Relaxed crystal structures

Ni6AlSi (P4/mmm), relaxed in OFR2:
{"group": "P4/mmm", "cell": {"a": 3.491, "c": 6.974}, "sites": [["Ni", "1a", 0, 0, 0], ["Ni", "1b", 0, 0, 0.5], ["Ni", "4i", 0, 0.5, 0.2568], ["Al", "1c", 0.5, 0.5, 0], ["Si", "1d", 0.5, 0.5, 0.5]]}

FeNi5Al2 (P4/mmm), relaxed in r2SCAN:
{"group": "P4/mmm", "cell": {"a": 3.629, "c": 6.821}, "sites": [["Al", "1a", 0, 0, 0], ["Al", "1b", 0, 0, 0.5], ["Fe", "1c", 0.5, 0.5, 0], ["Ni", "1d", 0.5, 0.5, 0.5], ["Ni", "4i", 0, 0.5, 0.2463]]}
